Relaxed crystal structures

Mo2Ir3B5 (Imm2), relaxed in r2SCAN:
{"group": "Imm2", "cell": {"a": 2.884, "b": 15.65, "c": 4.7}, "sites": [["Mo", "4d", 0, 0.3486, 0], ["Ir", "2a", 0, 0, 0.4976], ["Ir", "4d", 0, 0.0942, -0.0008], ["B", "2b", 0, 0.5, 0.341], ["B", "4d", 0, 0.2202, 0.1982], ["B", "4d", 0, 0.2211, 0.8009]]}

Mo2B (I4/m), relaxed in r2SCAN:
{"group": "I4/m", "cell": {"a": 5.548, "c": 4.741}, "sites": [["Mo", "8h", 0.1783, 0.6628, 0], ["B", "4e", 0, 0, 0.2104]]}

Mo5IrB4 (P4/m), relaxed in r2SCAN:
{"group": "P4/m", "cell": {"a": 5.928, "c": 3.21}, "sites": [["Ir", "1a", 0, 0, 0], ["Mo", "1c", 0.5, 0.5, 0], ["Mo", "4k", 0.175, 0.6689, 0.5], ["B", "4j", 0.3838, 0.8922, 0]]}

Mo5Ir3 (Amm2), relaxed in r2SCAN:
{"group": "Amm2", "cell": {"a": 4.478, "b": 5.551, "c": 9.654}, "sites": [["Ir", "2a", 0, 0, 0], ["Ir", "2a", 0, 0, 0.5], ["Ir", "2b", 0.5, 0, 0.1728], ["Mo", "2b", 0.5, 0, 0.6783], ["Mo", "4d", 0, 0.2507, 0.2529], ["Mo", "4e", 0.5, 0.2552, 0.4237]]}

MoIr (Pmma), no spin, relaxed in r2SCAN:
{"group": "Pmma", "cell": {"a": 4.431, "b": 2.76, "c": 4.818}, "sites": [["Mo", "2e", 0.25, 0, 0.171], ["Ir", "2f", 0.25, 0.5, 0.6756]]}

Mo8Ir (P-31m), no spin, relaxed in r2SCAN:
{"group": "P-31m", "cell": {"a": 7.693, "c": 2.721}, "sites": [["Ir", "1a", 0, 0, 0], ["Mo", "2c", "1/3", "2/3", 0], ["Mo", "6k", 0.3337, 0, 0.3458]]}

Mo2B (Fddd), relaxed in r2SCAN:
{"group": "Fddd", "origin": 2, "cell": {"a": 4.577, "b": 8.092, "c": 15.753}, "sites": [["Mo", "16g", 0.125, 0.125, 0.0401], ["Mo", "16f", 0.125, 0.4616, 0.125], ["B", "16g", 0.125, 0.125, 0.4991]]}

Mo3B4 (Immm), relaxed in PBEsol:
{"group": "Immm", "cell": {"a": 3.136, "b": 13.835, "c": 3.061}, "sites": [["Mo", "2c", 0.5, 0.5, 0], ["Mo", "4g", 0, 0.1835, 0], ["B", "4g", 0, 0.3644, 0], ["B", "4h", 0, 0.4351, 0.5]]}

MoB (Pnma), relaxed in r2SCAN:
{"group": "Pnma", "cell": {"a": 5.953, "b": 3.071, "c": 4.526}, "sites": [["Mo", "4c", 0.1786, 0.25, 0.115], ["B", "4c", 0.0331, 0.25, 0.6001]]}

Mo6B5 (Amm2), relaxed in PBEsol:
{"group": "Amm2", "cell": {"a": 9.128, "b": 3.117, "c": 8.374}, "sites": [["Mo", "2a", 0, 0, 0.148], ["Mo", "4c", 0.3308, 0, 0.1535], ["Mo", "4c", 0.1622, 0, 0.86], ["Mo", "2b", 0.5, 0, 0.8628], ["B", "4c", 0.3277, 0, 0.4438], ["B", "4c", 0.1638, 0, 0.5659], ["B", "2b", 0.5, 0, 0.5675]]}

MoB2 (R-3m), relaxed in PBEsol:
{"group": "R-3m", "cell": {"a": 3.022, "c": 30.35}, "sites": [["Mo", "3a", 0, 0, 0], ["Mo", "6c", 0, 0, 0.1042], ["B", "6c", 0, 0, 0.177], ["B", "6c", 0, 0, 0.2791], ["B", "6c", 0, 0, 0.3866]]}

Mo5IrB6 (Amm2), no spin, relaxed in r2SCAN:
{"group": "Amm2", "cell": {"a": 9.147, "b": 3.19, "c": 8.458}, "sites": [["Ir", "2a", 0, 0, 0.143], ["Mo", "4c", 0.3328, 0, 0.1529], ["Mo", "4c", 0.1688, 0, 0.8669], ["Mo", "2b", 0.5, 0, 0.8646], ["B", "2a", 0, 0, 0.4401], ["B", "4c", 0.332, 0, 0.4496], ["B", "4c", 0.1637, 0, 0.5703], ["B", "2b", 0.5, 0, 0.5682]]}

Mo8B3 (P4), relaxed in r2SCAN:
{"group": "P4", "cell": {"a": 5.494, "c": 4.754}, "sites": [["Mo", "4d", 0.1791, 0.6612, 0], ["Mo", "4d", 0.6762, 0.1706, 0.5086], ["B", "1a", 0, 0, 0.2192], ["B", "1a", 0, 0, 0.792], ["B", "1b", 0.5, 0.5, 0.2685]]}

MoB (P21/m), relaxed in r2SCAN:
{"group": "P2_1/m", "cell": {"a": 8.959, "b": 3.078, "c": 4.525, "beta": 96.74}, "sites": [["Mo", "2e", 0.1202, 0.25, 0.4112], ["Mo", "2e", 0.452, 0.25, 0.2341], ["Mo", "2e", 0.7845, 0.25, 0.0642], ["B", "2e", 0.0227, 0.25, 0.9037], ["B", "2e", 0.3547, 0.25, 0.6936], ["B", "2e", 0.6869, 0.25, 0.5217]]}
